Relaxed structures: P-3m1 CaI2(0001) on P63/mmc GaSe(0001)

3 cells of CaI2(0001) on 4 of GaSe(0001), with [01-10] along [11-20]; the film is strained by −3.0% and −3.0% in the plane and +2.6% along its normal. The learned potential PET-MAD placed the film on the substrate, for up to three pairs of terminations. DFT then relaxed up to 6 Å on each side of the interface, with the rest of the substrate held and the rest of the film rigid, and the same atoms of each slab alone.

The interface (9 Ca, 24 Ga, 18 I and 24 Se atoms), relaxed in r2SCAN+rVV10:
75
Lattice="7.515 0 0 -3.7575 6.5082 0 0 0 56" pbc="T T F"
Se -0.001 2.173 6.798
Se 3.756 2.173 6.798
Se -1.88 5.427 6.798
Se 1.878 5.427 6.798
Ga 1.877 1.087 7.961
Ga 5.634 1.087 7.961
Ga -0.002 4.341 7.961
Ga 3.755 4.341 7.961
Ga 1.88 1.084 10.402
Ga 5.637 1.084 10.402
Ga 0.001 4.339 10.402
Ga 3.759 4.339 10.402
Se 0 2.169 11.563
Se 3.758 2.169 11.563
Se -1.879 5.423 11.563
Se 1.879 5.423 11.563
Se 1.879 1.085 14.823
Se 5.636 1.085 14.823
Se 0 4.339 14.823
Se 3.757 4.339 14.823
Ga 0 2.169 15.982
Ga 3.758 2.169 15.982
Ga -1.879 5.423 15.982
Ga 1.879 5.423 15.982
Ga 0 2.169 18.416
Ga 3.758 2.169 18.416
Ga -1.879 5.423 18.416
Ga 1.879 5.423 18.416
Se 1.879 1.085 19.575
Se 5.636 1.085 19.575
Se 0 4.339 19.575
Se 3.757 4.339 19.575
Se 0 2.169 22.835
Se 3.758 2.169 22.835
Se -1.879 5.423 22.835
Se 1.879 5.423 22.835
Ga 1.879 1.086 24
Ga 5.633 1.084 23.998
Ga 0 4.339 23.995
Ga 3.759 4.336 23.998
Ga 1.879 1.09 26.441
Ga 5.628 1.074 26.439
Ga 0 4.334 26.434
Ga 3.77 4.328 26.439
Se -0.015 2.167 27.591
Se 3.76 2.165 27.612
Se -1.87 5.43 27.595
Se 1.887 5.406 27.589
I 1.25 2.071 31.259
I 4.99 4.235 31.256
I 1.23 6.426 31.261
Ca 6.251 2.075 33.099
Ca 2.491 4.245 33.096
Ca -1.267 6.41 33.102
I 3.744 2.076 34.92
I -0.011 4.243 34.919
I 3.742 6.413 34.918
I 1.239 2.071 38.381
I 4.996 4.24 38.381
I 1.239 6.409 38.381
Ca 6.25 2.071 40.221
Ca 2.492 4.24 40.221
Ca -1.265 6.409 40.221
I 3.745 2.071 42.06
I -0.013 4.24 42.06
I 3.745 6.41 42.06
I 1.239 2.069 45.54
I 4.996 4.238 45.54
I 1.239 6.408 45.54
Ca 6.25 2.067 47.375
Ca 2.492 4.236 47.375
Ca -1.265 6.405 47.375
I 3.745 2.068 49.202
I -0.012 4.237 49.202
I 3.745 6.406 49.202

The strained slab of P-3m1 CaI2(0001) alone (9 Ca and 18 I atoms), relaxed in r2SCAN+rVV10:
27
Lattice="7.515 0 0 -3.7575 6.5082 0 0 0 32" pbc="T T F"
I 1.237 2.074 7.025
I 4.996 4.245 7.025
I 1.235 6.41 7.022
Ca 6.247 2.071 8.853
Ca 2.49 4.242 8.852
Ca -1.267 6.413 8.856
I 3.745 2.074 10.685
I -0.018 4.243 10.685
I 3.742 6.411 10.688
I 1.239 2.071 14.157
I 4.996 4.24 14.157
I 1.239 6.409 14.157
Ca 6.25 2.071 15.997
Ca 2.492 4.24 15.997
Ca -1.265 6.409 15.997
I 3.745 2.071 17.835
I -0.013 4.24 17.835
I 3.745 6.41 17.835
I 1.239 2.069 21.316
I 4.996 4.238 21.316
I 1.239 6.408 21.316
Ca 6.25 2.067 23.15
Ca 2.492 4.236 23.15
Ca -1.265 6.405 23.15
I 3.745 2.068 24.977
I -0.012 4.237 24.977
I 3.745 6.406 24.977
